Relaxed structures from a DFT study of interstitial H in Si (Fd-3m)

They can include metastable forms and reference structures, such as a clean host or a free molecule. Learned potentials proposed many of the starting structures, and made any amorphous part.

A periodic cell (HSi216, net moment 1 μB), relaxed in HSE06:
217
Lattice="16.3327 0 0 0 0 16.3327 0 -16.3327 0" pbc="T T T"
Si 0.679 -15.653 0.681
Si 6.114 -15.665 0.693
Si 11.563 -15.657 0.685
Si 3.399 -12.927 0.678
Si 8.842 -12.936 0.685
Si 14.287 -12.933 0.682
Si 0.677 -10.211 0.681
Si 6.123 -10.209 0.681
Si 11.566 -10.213 0.682
Si 3.398 -7.491 0.681
Si 8.847 -7.488 0.681
Si 14.289 -7.49 0.681
Si 0.676 -4.769 0.681
Si 6.131 -4.777 0.661
Si 11.572 -4.767 0.678
Si 8.834 -2.052 0.693
Si 3.389 -2.036 0.661
Si 14.29 -2.044 0.681
Si 4.76 -14.285 2.04
Si 10.197 -14.302 2.046
Si 15.65 -14.292 2.043
Si 2.039 -11.57 2.043
Si 7.484 -11.57 2.044
Si 12.923 -11.576 2.044
Si 15.646 -8.854 2.043
Si 4.762 -8.848 2.042
Si 10.207 -8.849 2.043
Si 2.031 -6.136 2.042
Si 7.486 -6.128 2.042
Si 12.93 -6.128 2.043
Si 4.74 -3.427 1.987
Si 10.215 -3.407 2.04
Si 15.651 -3.404 2.042
Si 2.039 -0.681 2.042
Si 12.93 -0.683 2.044
Si 7.467 -0.7 2.06
Si 8.834 -15.665 3.413
Si 14.29 -15.653 3.404
Si 3.389 -15.633 3.397
Si 0.674 -12.927 3.404
Si 6.123 -12.929 3.405
Si 11.562 -12.938 3.406
Si 3.401 -10.208 3.404
Si 8.846 -10.209 3.404
Si 14.285 -10.214 3.404
Si 0.673 -7.494 3.403
Si 6.124 -7.488 3.403
Si 11.572 -7.492 3.404
Si 3.4 -4.767 3.385
Si 8.867 -4.778 3.396
Si 14.291 -4.766 3.404
Si 0.679 -2.043 3.403
Si 11.57 -2.044 3.405
Si 6.036 -2.131 3.492
H 5.081 -3.089 4.447
Si 2.031 -14.285 4.769
Si 7.487 -14.285 4.768
Si 12.931 -14.291 4.766
Si 4.762 -11.569 4.766
Si 10.209 -11.568 4.766
Si 15.65 -11.567 4.766
Si 2.043 -8.845 4.765
Si 7.486 -8.848 4.765
Si 12.933 -8.849 4.766
Si 4.771 -6.114 4.757
Si 10.214 -6.136 4.769
Si 15.655 -6.124 4.765
Si 2.053 -3.396 4.757
Si 7.541 -3.427 4.788
Si 12.931 -3.405 4.766
Si 10.215 -0.679 4.768
Si 15.651 -0.681 4.765
Si 4.74 -0.626 4.788
Si 0.676 -15.653 6.13
Si 11.572 -15.65 6.128
Si 6.131 -15.633 6.138
Si 3.4 -12.929 6.127
Si 8.849 -12.927 6.128
Si 14.291 -12.929 6.127
Si 0.681 -10.206 6.126
Si 6.124 -10.208 6.126
Si 11.57 -10.209 6.127
Si 3.408 -7.478 6.119
Si 8.846 -7.491 6.13
Si 14.293 -7.485 6.126
Si 0.688 -4.759 6.119
Si 6.143 -4.767 6.128
Si 11.57 -4.767 6.127
Si 3.4 -2.024 6.128
Si 8.867 -2.036 6.138
Si 14.291 -2.043 6.126
Si 4.758 -14.285 7.496
Si 10.208 -14.291 7.488
Si 15.649 -14.291 7.489
Si 2.039 -11.569 7.488
Si 7.484 -11.57 7.488
Si 12.929 -11.57 7.489
Si 10.208 -8.851 7.489
Si 4.763 -8.845 7.485
Si 15.653 -8.847 7.487
Si 2.045 -6.122 7.483
Si 7.485 -6.136 7.497
Si 12.931 -6.128 7.488
Si 4.771 -3.396 7.475
Si 10.214 -3.408 7.496
Si 15.655 -3.404 7.485
Si 2.031 -0.682 7.496
Si 7.486 -0.681 7.489
Si 12.93 -0.683 7.488
Si 8.847 -15.653 8.849
Si 0.679 -12.931 8.849
Si 3.402 -10.206 8.846
Si 14.291 -10.208 8.848
Si 0.683 -7.484 8.845
Si 11.568 -7.488 8.849
Si 3.408 -4.759 8.839
Si 14.293 -4.765 8.846
Si 6.124 -2.043 8.849
Si 3.398 -15.653 8.851
Si 14.289 -15.654 8.85
Si 6.123 -12.927 8.853
Si 11.568 -12.931 8.85
Si 8.846 -10.211 8.85
Si 6.124 -7.494 8.855
Si 8.846 -4.769 8.851
Si 0.673 -2.042 8.855
Si 11.572 -2.044 8.853
Si 2.039 -14.291 10.212
Si 7.485 -14.292 10.21
Si 12.927 -14.293 10.212
Si 4.761 -11.567 10.21
Si 10.206 -11.572 10.212
Si 15.65 -11.57 10.21
Si 7.485 -8.854 10.215
Si 2.04 -8.847 10.207
Si 12.929 -8.849 10.21
Si 4.763 -6.124 10.206
Si 10.208 -6.128 10.212
Si 15.653 -6.126 10.207
Si 2.043 -3.404 10.206
Si 7.486 -3.404 10.209
Si 12.933 -3.406 10.21
Si 4.762 -0.681 10.209
Si 10.207 -0.682 10.21
Si 15.646 -0.682 10.214
Si 0.677 -15.654 11.572
Si 6.123 -15.653 11.57
Si 11.566 -15.654 11.573
Si 3.4 -12.929 11.57
Si 8.845 -12.933 11.573
Si 14.289 -12.932 11.571
Si 0.679 -10.208 11.569
Si 6.124 -10.214 11.575
Si 11.568 -10.21 11.571
Si 3.402 -7.485 11.567
Si 8.846 -7.49 11.572
Si 14.291 -7.488 11.569
Si 0.681 -4.765 11.567
Si 6.124 -4.766 11.569
Si 11.57 -4.767 11.57
Si 3.401 -2.043 11.569
Si 8.846 -2.044 11.57
Si 14.285 -2.043 11.575
Si 4.762 -14.291 12.929
Si 10.204 -14.295 12.935
Si 15.649 -14.293 12.933
Si 2.039 -11.57 12.931
Si 7.484 -11.576 12.937
Si 12.928 -11.572 12.933
Si 10.206 -8.851 12.933
Si 4.761 -8.849 12.928
Si 15.65 -8.849 12.931
Si 2.039 -6.128 12.93
Si 7.484 -6.128 12.93
Si 12.929 -6.128 12.931
Si 4.762 -3.405 12.929
Si 10.209 -3.405 12.929
Si 15.65 -3.406 12.928
Si 2.039 -0.683 12.93
Si 7.484 -0.683 12.93
Si 12.923 -0.683 12.937
Si 3.399 -15.65 14.288
Si 8.842 -15.657 14.297
Si 14.287 -15.654 14.294
Si 0.677 -12.931 14.292
Si 6.122 -12.938 14.298
Si 11.566 -12.933 14.294
Si 3.4 -10.209 14.29
Si 8.845 -10.213 14.294
Si 14.289 -10.21 14.292
Si 0.679 -7.488 14.292
Si 6.123 -7.492 14.288
Si 11.568 -7.49 14.292
Si 3.4 -4.767 14.29
Si 8.849 -4.767 14.288
Si 14.291 -4.767 14.29
Si 0.674 -2.044 14.288
Si 6.123 -2.044 14.29
Si 11.562 -2.045 14.298
Si 4.758 -6.136 15.646
Si 2.031 -3.408 15.646
Si 7.487 -3.407 15.646
Si 4.76 -0.679 15.645
Si 2.039 -14.291 15.652
Si 7.481 -14.302 15.663
Si 12.925 -14.295 15.656
Si 4.762 -11.568 15.651
Si 10.204 -11.575 15.656
Si 15.649 -11.572 15.654
Si 2.039 -8.851 15.652
Si 12.927 -8.851 15.654
Si 7.485 -8.849 15.653
Si 10.208 -6.127 15.652
Si 15.649 -6.128 15.652
Si 12.931 -3.405 15.651
Si 10.197 -0.685 15.663
Si 15.65 -0.682 15.653
